Relaxed structures from a DFT study of Ni at the Σ9 (221)[1-10] symmetric tilt grain boundary in fcc Cu

They can include metastable forms and reference structures, such as a clean host or a free molecule. Learned potentials proposed many of the starting structures, and made any amorphous part.

A periodic cell (Cu159Ni), relaxed in r2SCAN with the first 24 atoms held:
160
Lattice="5.0567 7.5851 0 -5.0567 7.5851 0 0 0 24.3459" pbc="T T T"
Cu 0 0.867 0.545
Cu -2.528 8.452 0.545
Cu 0 8.452 0.545
Cu 2.528 8.452 0.545
Cu -1.264 2.915 1.049
Cu 1.264 2.915 1.049
Cu -1.264 10.5 1.049
Cu 1.264 10.5 1.049
Cu -2.529 5.087 1.557
Cu 0 5.087 1.557
Cu 2.529 5.087 1.557
Cu 0 12.672 1.557
Cu -3.793 8.88 22.789
Cu -1.264 8.88 22.789
Cu 1.264 8.88 22.789
Cu 3.793 8.88 22.789
Cu -2.529 6.708 23.297
Cu 0 6.707 23.297
Cu 2.529 6.708 23.297
Cu 0 14.293 23.297
Cu -1.264 4.66 23.801
Cu 1.264 4.66 23.801
Cu -1.264 12.245 23.801
Cu 1.264 12.245 23.801
Cu -3.789 7.141 2.219
Cu -1.261 7.141 2.219
Cu 1.267 7.142 2.219
Cu 3.796 7.142 2.219
Cu 0.007 1.674 2.861
Cu -2.522 9.259 2.861
Cu 0.007 9.259 2.861
Cu 2.535 9.259 2.861
Cu -1.257 3.809 3.387
Cu 1.272 3.809 3.387
Cu -1.257 11.393 3.387
Cu 1.271 11.394 3.387
Cu -2.52 5.899 3.991
Cu 0.008 5.899 3.992
Cu 2.537 5.9 3.99
Cu 0.008 13.485 3.99
Cu -3.78 7.99 4.622
Cu -1.252 7.99 4.622
Cu 1.276 7.991 4.623
Cu 3.805 7.99 4.622
Cu 0.014 2.534 5.194
Cu -2.515 10.118 5.194
Cu 0.014 10.118 5.195
Cu 2.543 10.119 5.194
Cu -1.25 4.641 5.777
Cu 1.279 4.641 5.776
Cu -1.25 12.226 5.776
Cu 1.279 12.226 5.776
Cu -2.51 6.728 6.403
Cu 0.018 6.728 6.404
Cu 2.546 6.729 6.401
Cu 0.018 14.314 6.401
Cu -3.773 8.836 6.984
Cu -1.246 8.836 6.983
Cu 1.283 8.836 6.984
Cu 3.811 8.837 6.982
Cu 0.021 3.379 7.557
Cu -2.508 10.965 7.556
Cu 0.02 10.964 7.556
Cu 2.548 10.964 7.557
Cu -1.24 5.469 8.19
Cu 1.29 5.469 8.189
Cu -1.241 13.057 8.187
Cu 1.286 13.054 8.189
Cu -5.032 7.564 8.789
Cu -2.504 7.563 8.792
Cu 0.025 7.563 8.792
Cu 2.553 7.564 8.789
Cu -1.238 2.111 9.317
Cu 1.292 2.111 9.317
Cu -1.239 9.694 9.315
Cu 1.288 9.696 9.318
Cu -2.503 4.228 9.962
Cu 0.033 4.228 9.962
Cu 2.567 4.225 9.967
Cu 0.02 11.811 9.966
Cu -3.762 6.288 10.613
Cu -1.234 6.284 10.616
Cu 1.294 6.288 10.613
Cu 3.823 6.287 10.615
Cu 0.038 0.87 11.131
Cu -2.482 8.465 11.14
Cu 0.022 8.465 11.142
Cu 2.558 8.456 11.131
Cu -1.23 2.915 11.628
Cu 1.312 2.917 11.626
Ni -1.229 10.499 11.614
Cu 1.285 10.503 11.627
Cu -2.507 6.701 12.714
Cu 0.025 6.7 12.714
Cu 2.554 6.7 12.715
Cu 0.021 14.285 12.715
Cu -1.241 4.658 13.221
Cu 1.289 4.656 13.221
Cu -1.241 12.232 13.204
Cu 1.286 12.242 13.222
Cu 0.03 2.488 13.727
Cu -2.493 10.064 13.709
Cu 0.019 10.066 13.71
Cu 2.553 10.074 13.728
Cu -3.771 8.016 14.386
Cu -1.241 8.014 14.384
Cu 1.289 8.017 14.386
Cu 3.816 8.02 14.384
Cu -2.509 5.899 15.03
Cu 0.023 5.899 15.03
Cu 2.552 5.899 15.028
Cu 0.018 13.484 15.029
Cu -1.244 11.347 15.547
Cu -1.244 3.764 15.556
Cu 1.286 3.762 15.553
Cu 1.283 11.347 15.554
Cu 0.02 1.673 16.159
Cu -2.51 9.259 16.155
Cu 0.02 9.259 16.155
Cu 2.548 9.259 16.159
Cu -3.776 7.167 16.792
Cu -1.248 7.168 16.789
Cu 1.28 7.168 16.791
Cu 3.809 7.168 16.791
Cu -2.513 5.04 17.361
Cu 0.015 5.04 17.361
Cu 2.544 5.04 17.359
Cu 0.014 12.625 17.359
Cu -1.25 2.933 17.944
Cu 1.278 2.932 17.944
Cu -1.25 10.517 17.94
Cu 1.279 10.518 17.945
Cu 0.012 0.846 18.57
Cu -2.516 8.431 18.57
Cu 0.012 8.431 18.57
Cu 2.54 8.431 18.57
Cu -3.782 6.323 19.152
Cu -1.253 6.324 19.152
Cu 1.275 6.323 19.152
Cu 3.804 6.323 19.152
Cu -2.518 4.197 19.723
Cu 0.01 4.197 19.723
Cu 2.538 4.196 19.722
Cu 0.01 11.781 19.722
Cu -1.258 2.105 20.355
Cu 1.271 2.105 20.355
Cu -1.258 9.691 20.354
Cu 1.27 9.69 20.355
Cu 0.006 0.014 20.96
Cu -2.523 7.6 20.96
Cu 0.006 7.6 20.96
Cu 2.534 7.6 20.96
Cu -1.259 5.465 21.485
Cu 1.269 5.465 21.485
Cu -1.259 13.05 21.485
Cu 1.269 13.05 21.485
Cu 0.002 3.348 22.127
Cu -2.526 10.933 22.127
Cu 0.002 10.933 22.127
Cu 2.531 10.933 22.128

A slab (Cu159Ni), relaxed in r2SCAN with the first 24 atoms held:
160
Lattice="5.0567 7.5851 0 -5.0567 7.5851 0 0 0 36.21" pbc="T T F"
Cu -3.795 8.882 16.549
Cu -1.267 8.882 16.549
Cu 1.262 8.882 16.549
Cu 3.79 8.882 16.549
Cu -2.531 6.708 17.066
Cu -0.002 6.707 17.066
Cu 2.526 6.708 17.066
Cu -0.002 14.293 17.066
Cu -1.267 4.665 17.564
Cu 1.262 4.665 17.564
Cu -1.267 12.25 17.564
Cu 1.262 12.25 17.564
Cu -0.002 0.872 18.65
Cu -2.531 8.457 18.65
Cu -0.002 8.457 18.65
Cu 2.526 8.457 18.65
Cu -1.267 2.915 19.148
Cu 1.262 2.915 19.148
Cu -1.267 10.5 19.148
Cu 1.262 10.5 19.148
Cu -2.531 5.089 19.665
Cu -0.002 5.089 19.665
Cu 2.526 5.089 19.665
Cu -0.002 12.674 19.665
Cu -2.525 6.701 6.481
Cu 0.003 6.701 6.481
Cu 2.531 6.701 6.481
Cu 0.003 14.286 6.481
Cu -1.261 4.629 6.991
Cu 1.267 4.63 6.991
Cu -1.261 12.214 6.991
Cu 1.267 12.214 6.991
Cu 0.003 2.544 7.544
Cu -2.525 10.129 7.544
Cu 0.003 10.129 7.544
Cu 2.531 10.129 7.544
Cu -3.789 8.055 8.107
Cu -1.261 8.055 8.107
Cu 1.267 8.055 8.107
Cu 3.796 8.055 8.107
Cu -2.525 5.918 8.774
Cu 0.003 5.918 8.774
Cu 2.532 5.918 8.774
Cu 0.003 13.503 8.774
Cu -1.261 3.784 9.338
Cu 1.267 3.784 9.338
Cu -1.261 11.369 9.338
Cu 1.267 11.369 9.338
Cu 0.003 1.676 9.927
Cu -2.525 9.261 9.927
Cu 0.003 9.261 9.927
Cu 2.532 9.261 9.927
Cu -3.79 7.175 10.536
Cu -1.262 7.175 10.537
Cu 1.266 7.175 10.536
Cu 3.795 7.174 10.536
Cu -2.527 5.055 11.121
Cu 0.001 5.055 11.121
Cu 2.53 5.055 11.121
Cu 0.001 12.64 11.121
Cu -1.263 2.94 11.711
Cu 1.265 2.94 11.711
Cu -1.263 10.525 11.711
Cu 1.265 10.526 11.711
Cu 0 0.848 12.33
Cu -2.528 8.433 12.33
Cu 0.001 8.433 12.33
Cu 2.529 8.433 12.33
Cu -3.791 6.33 12.911
Cu -1.263 6.33 12.911
Cu 1.265 6.33 12.911
Cu 3.793 6.33 12.911
Cu -2.528 4.203 13.486
Cu 0 4.203 13.486
Cu 2.529 4.203 13.486
Cu 0 11.788 13.486
Cu -1.264 2.109 14.117
Cu 1.264 2.108 14.117
Cu -1.264 9.694 14.117
Cu 1.264 9.694 14.117
Cu -0.001 0.017 14.721
Cu -2.529 7.602 14.721
Cu -0.001 7.602 14.721
Cu 2.528 7.603 14.721
Cu -1.265 5.471 15.246
Cu 1.264 5.471 15.246
Cu -1.265 13.056 15.246
Cu 1.263 13.056 15.246
Cu -0.001 3.353 15.889
Cu -2.529 10.938 15.889
Cu -0.001 10.938 15.889
Cu 2.528 10.938 15.889
Cu -3.793 7.145 20.325
Cu -1.265 7.145 20.324
Cu 1.264 7.145 20.325
Cu 3.792 7.145 20.326
Cu -0.001 1.677 20.967
Cu -2.529 9.263 20.967
Cu -0.001 9.263 20.967
Cu 2.528 9.263 20.968
Cu -1.265 3.809 21.492
Cu 1.263 3.809 21.493
Cu -1.265 11.394 21.493
Cu 1.263 11.394 21.492
Cu -2.528 5.9 22.095
Cu 0 5.901 22.096
Cu 2.528 5.901 22.098
Cu -0.001 13.486 22.096
Cu -3.793 7.995 22.727
Cu -1.265 7.995 22.727
Cu 1.264 7.995 22.729
Cu 3.791 7.995 22.729
Cu -0.001 2.535 23.304
Cu -2.528 10.122 23.303
Cu 0.002 10.12 23.304
Cu 2.529 10.123 23.303
Cu -1.263 4.641 23.883
Cu 1.265 4.641 23.884
Cu -1.264 12.226 23.884
Cu 1.264 12.226 23.883
Cu -2.528 6.733 24.502
Cu 0 6.734 24.5
Cu 2.529 6.737 24.51
Cu 0.001 14.318 24.501
Cu -3.794 8.847 25.091
Cu -1.262 8.847 25.091
Cu 1.272 8.842 25.097
Cu 3.786 8.842 25.097
Cu 0.001 3.383 25.677
Cu -2.528 10.967 25.677
Cu 0.001 10.968 25.677
Cu 2.529 10.97 25.674
Cu -1.26 5.47 26.285
Cu 1.271 5.477 26.284
Cu -1.269 13.062 26.284
Cu 1.264 13.055 26.285
Cu -2.527 7.577 26.873
Cu 0.011 7.578 26.87
Ni 2.529 7.573 26.87
Cu 5.048 7.577 26.87
Cu -1.268 2.114 27.432
Cu 1.264 2.123 27.437
Cu -1.261 9.709 27.437
Cu 1.272 9.7 27.431
Cu -2.527 4.258 28.1
Cu 0.001 4.26 28.101
Cu 2.529 4.258 28.103
Cu 0.001 11.846 28.101
Cu 1.27 6.342 28.645
Cu 3.788 6.342 28.645
Cu -3.794 6.334 28.664
Cu -1.262 6.335 28.664
Cu 0.003 0.835 29.219
Cu -2.528 8.419 29.219
Cu -0.003 8.42 29.218
Cu 2.529 8.423 29.194
Cu -1.264 2.904 29.727
Cu 1.264 2.906 29.73
Cu -1.263 10.491 29.73
Cu 1.266 10.489 29.727

A slab (Cu159Ni), relaxed in r2SCAN with the first 24 atoms held:
160
Lattice="5.0567 7.5851 0 -5.0567 7.5851 0 0 0 36.21" pbc="T T F"
Cu -3.795 8.882 16.549
Cu -1.267 8.882 16.549
Cu 1.262 8.882 16.549
Cu 3.79 8.882 16.549
Cu -2.531 6.708 17.066
Cu -0.002 6.707 17.066
Cu 2.526 6.708 17.066
Cu -0.002 14.293 17.066
Cu -1.267 4.665 17.564
Cu 1.262 4.665 17.564
Cu -1.267 12.25 17.564
Cu 1.262 12.25 17.564
Cu -0.002 0.872 18.65
Cu -2.531 8.457 18.65
Cu -0.002 8.457 18.65
Cu 2.526 8.457 18.65
Cu -1.267 2.915 19.148
Cu 1.262 2.915 19.148
Cu -1.267 10.5 19.148
Cu 1.262 10.5 19.148
Cu -2.531 5.089 19.665
Cu -0.002 5.089 19.665
Cu 2.526 5.089 19.665
Cu -0.002 12.674 19.665
Cu -2.526 6.702 6.481
Cu 0.003 6.702 6.481
Cu 2.531 6.702 6.481
Cu 0.003 14.287 6.481
Cu -1.261 4.631 6.991
Cu 1.267 4.631 6.991
Cu -1.261 12.216 6.991
Cu 1.267 12.216 6.991
Cu 0.003 2.545 7.545
Cu -2.525 10.13 7.544
Cu 0.003 10.13 7.544
Cu 2.531 10.13 7.545
Cu -3.79 8.056 8.107
Cu -1.261 8.056 8.107
Cu 1.267 8.056 8.107
Cu 3.796 8.056 8.107
Cu -2.525 5.919 8.774
Cu 0.003 5.919 8.775
Cu 2.532 5.919 8.774
Cu 0.003 13.504 8.774
Cu -1.261 3.785 9.338
Cu 1.267 3.785 9.338
Cu -1.261 11.37 9.338
Cu 1.267 11.37 9.338
Cu 0.003 1.677 9.927
Cu -2.525 9.262 9.927
Cu 0.003 9.262 9.927
Cu 2.531 9.262 9.927
Cu -3.791 7.176 10.536
Cu -1.262 7.176 10.537
Cu 1.266 7.176 10.536
Cu 3.795 7.175 10.537
Cu -2.527 5.056 11.121
Cu 0.001 5.056 11.121
Cu 2.529 5.056 11.121
Cu 0.001 12.641 11.121
Cu -1.263 2.941 11.711
Cu 1.265 2.941 11.711
Cu -1.263 10.526 11.711
Cu 1.265 10.527 11.711
Cu 0 0.849 12.33
Cu -2.528 8.434 12.33
Cu 0.001 8.434 12.33
Cu 2.529 8.434 12.33
Cu -3.792 6.331 12.911
Cu -1.263 6.331 12.911
Cu 1.265 6.331 12.911
Cu 3.793 6.331 12.911
Cu -2.528 4.204 13.486
Cu 0 4.204 13.486
Cu 2.528 4.204 13.486
Cu 0 11.789 13.486
Cu -1.264 2.109 14.117
Cu 1.264 2.109 14.117
Cu -1.264 9.694 14.117
Cu 1.264 9.694 14.117
Cu -0.001 0.018 14.721
Cu -2.529 7.603 14.721
Cu -0.001 7.603 14.721
Cu 2.528 7.603 14.721
Cu -1.265 5.471 15.247
Cu 1.264 5.471 15.246
Cu -1.265 13.056 15.246
Cu 1.263 13.056 15.247
Cu -0.001 3.353 15.889
Cu -2.529 10.938 15.889
Cu -0.001 10.938 15.889
Cu 2.528 10.938 15.889
Cu -3.793 7.145 20.325
Cu -1.265 7.146 20.327
Cu 1.264 7.145 20.326
Cu 3.792 7.144 20.324
Cu -0.001 1.677 20.966
Cu -2.529 9.262 20.967
Cu -0.001 9.263 20.967
Cu 2.528 9.262 20.967
Cu -1.265 3.809 21.493
Cu 1.263 3.809 21.492
Cu -1.265 11.394 21.493
Cu 1.264 11.394 21.492
Cu -2.528 5.9 22.097
Cu 0 5.9 22.097
Cu 2.528 5.9 22.096
Cu 0 13.485 22.096
Cu -3.792 7.995 22.727
Cu -1.264 7.997 22.733
Cu 1.263 7.995 22.727
Cu 3.792 7.994 22.726
Cu 0 2.536 23.302
Cu -2.528 10.122 23.303
Cu 0 10.122 23.303
Cu 2.529 10.121 23.302
Cu -1.264 4.638 23.884
Cu 1.266 4.638 23.885
Cu -1.264 12.225 23.885
Cu 1.263 12.223 23.885
Cu -2.527 6.733 24.502
Cu 0 6.733 24.502
Cu 2.528 6.733 24.501
Cu 0.002 14.318 24.501
Cu -3.792 8.847 25.089
Cu 1.265 8.847 25.09
Cu 3.793 8.846 25.091
Cu -1.263 8.854 25.105
Cu 0.003 3.38 25.676
Cu -2.52 10.96 25.682
Cu -0.007 10.96 25.683
Cu 2.528 10.964 25.676
Cu -1.263 5.467 26.284
Cu 1.266 5.468 26.283
Cu -1.262 13.055 26.282
Cu 1.266 13.053 26.283
Cu -2.521 7.583 26.869
Cu -0.005 7.583 26.87
Cu 2.527 7.576 26.872
Cu 0.003 15.161 26.872
Cu -1.263 2.123 27.436
Cu 1.276 2.123 27.433
Cu 1.256 9.707 27.433
Ni -1.263 9.711 27.45
Cu 2.534 4.249 28.092
Cu -2.527 4.259 28.102
Cu 0.002 4.259 28.102
Cu -0.002 11.834 28.092
Cu -3.793 6.33 28.662
Cu -1.263 6.329 28.664
Cu 1.266 6.33 28.663
Cu 3.794 6.329 28.662
Cu 0.001 0.831 29.217
Cu -2.526 8.422 29.199
Cu -0.002 8.422 29.199
Cu 2.528 8.416 29.217
Cu -1.263 2.904 29.73
Cu 1.259 2.904 29.724
Cu -1.263 10.486 29.715
Cu 1.272 10.489 29.725

A slab (Cu159Ni), relaxed in r2SCAN with the first 24 atoms held:
160
Lattice="5.0567 7.5851 0 -5.0567 7.5851 0 0 0 36.21" pbc="T T F"
Cu -3.795 8.882 16.549
Cu -1.267 8.882 16.549
Cu 1.262 8.882 16.549
Cu 3.79 8.882 16.549
Cu -2.531 6.708 17.066
Cu -0.002 6.707 17.066
Cu 2.526 6.708 17.066
Cu -0.002 14.293 17.066
Cu -1.267 4.665 17.564
Cu 1.262 4.665 17.564
Cu -1.267 12.25 17.564
Cu 1.262 12.25 17.564
Cu -0.002 0.872 18.65
Cu -2.531 8.457 18.65
Cu -0.002 8.457 18.65
Cu 2.526 8.457 18.65
Cu -1.267 2.915 19.148
Cu 1.262 2.915 19.148
Cu -1.267 10.5 19.148
Cu 1.262 10.5 19.148
Cu -2.531 5.089 19.665
Cu -0.002 5.089 19.665
Cu 2.526 5.089 19.665
Cu -0.002 12.674 19.665
Cu -2.526 6.702 6.481
Cu 0.003 6.702 6.481
Cu 2.531 6.702 6.481
Cu 0.003 14.287 6.48
Cu -1.261 4.631 6.991
Cu 1.267 4.631 6.991
Cu -1.261 12.216 6.991
Cu 1.267 12.216 6.991
Cu 0.003 2.545 7.544
Cu -2.526 10.13 7.544
Cu 0.003 10.13 7.544
Cu 2.531 10.13 7.544
Cu -3.79 8.056 8.107
Cu -1.261 8.056 8.107
Cu 1.267 8.056 8.107
Cu 3.796 8.056 8.107
Cu -2.525 5.919 8.774
Cu 0.003 5.919 8.774
Cu 2.531 5.919 8.774
Cu 0.003 13.504 8.774
Cu -1.262 3.785 9.338
Cu 1.267 3.785 9.338
Cu -1.262 11.37 9.338
Cu 1.267 11.37 9.338
Cu 0.003 1.677 9.927
Cu -2.526 9.262 9.927
Cu 0.003 9.262 9.927
Cu 2.531 9.262 9.927
Cu -3.791 7.175 10.537
Cu -1.262 7.176 10.537
Cu 1.266 7.176 10.536
Cu 3.794 7.175 10.536
Cu -2.528 5.056 11.121
Cu 0.001 5.056 11.121
Cu 2.529 5.056 11.121
Cu 0.001 12.641 11.121
Cu -1.264 2.941 11.711
Cu 1.265 2.941 11.711
Cu -1.263 10.526 11.711
Cu 1.265 10.526 11.711
Cu 0 0.849 12.33
Cu -2.528 8.434 12.329
Cu 0 8.434 12.33
Cu 2.529 8.434 12.329
Cu -3.792 6.331 12.911
Cu -1.263 6.331 12.911
Cu 1.265 6.33 12.911
Cu 3.793 6.33 12.911
Cu -2.528 4.204 13.486
Cu 0 4.204 13.486
Cu 2.528 4.204 13.486
Cu 0 11.789 13.486
Cu -1.264 2.109 14.117
Cu 1.264 2.109 14.117
Cu -1.264 9.694 14.117
Cu 1.264 9.694 14.117
Cu -0.001 0.018 14.721
Cu -2.529 7.603 14.721
Cu -0.001 7.603 14.721
Cu 2.528 7.603 14.721
Cu -1.265 5.471 15.246
Cu 1.263 5.471 15.246
Cu -1.265 13.056 15.246
Cu 1.263 13.056 15.246
Cu -0.001 3.353 15.889
Cu -2.529 10.938 15.889
Cu -0.001 10.938 15.889
Cu 2.528 10.938 15.889
Cu -3.793 7.145 20.325
Cu -1.265 7.145 20.325
Cu 1.264 7.145 20.325
Cu 3.792 7.145 20.324
Cu -0.001 1.677 20.967
Cu -2.529 9.263 20.968
Cu -0.001 9.262 20.967
Cu 2.528 9.262 20.967
Cu -1.265 3.809 21.492
Cu 1.263 3.809 21.493
Cu -1.265 11.394 21.493
Cu 1.263 11.394 21.492
Cu -2.529 5.901 22.097
Cu 0 5.901 22.096
Cu 2.528 5.9 22.096
Cu 0 13.486 22.096
Cu -3.792 7.995 22.729
Cu -1.265 7.995 22.729
Cu 1.264 7.995 22.728
Cu 3.792 7.995 22.728
Cu 0.001 2.536 23.302
Cu -2.528 10.123 23.306
Cu 0 10.121 23.302
Cu 2.529 10.121 23.302
Cu -1.264 4.64 23.883
Cu 1.264 4.641 23.883
Cu -1.264 12.226 23.883
Cu 1.264 12.225 23.883
Cu -2.528 6.732 24.505
Cu 0.001 6.732 24.504
Cu 2.529 6.734 24.503
Cu 0 14.317 24.504
Cu -3.792 8.847 25.094
Cu -1.263 8.847 25.094
Cu 1.265 8.846 25.094
Cu 3.794 8.846 25.094
Cu 0 3.383 25.674
Cu -2.527 10.972 25.68
Cu 0.002 10.968 25.674
Cu 2.529 10.967 25.676
Cu -1.261 5.469 26.286
Cu 1.27 5.468 26.287
Cu -1.266 13.053 26.287
Cu 1.265 13.053 26.285
Cu -2.527 7.576 26.878
Cu 0.003 7.574 26.88
Cu 2.53 7.575 26.879
Cu -0.001 15.159 26.879
Cu -1.261 2.126 27.438
Cu 1.269 2.132 27.436
Cu -1.268 9.717 27.436
Cu 1.263 9.711 27.438
Cu -2.528 4.263 28.1
Cu 0.011 4.265 28.096
Ni 2.529 4.254 28.066
Cu -0.01 11.85 28.096
Cu -3.793 6.336 28.671
Cu -1.262 6.336 28.671
Cu 1.276 6.314 28.673
Cu 3.782 6.314 28.673
Cu 0.001 0.84 29.218
Cu -2.529 8.427 29.221
Cu -0.001 8.425 29.218
Cu 2.529 8.418 29.221
Cu -1.26 2.911 29.725
Cu 1.276 2.937 29.713
Cu -1.277 10.522 29.713
Cu 1.26 10.496 29.725
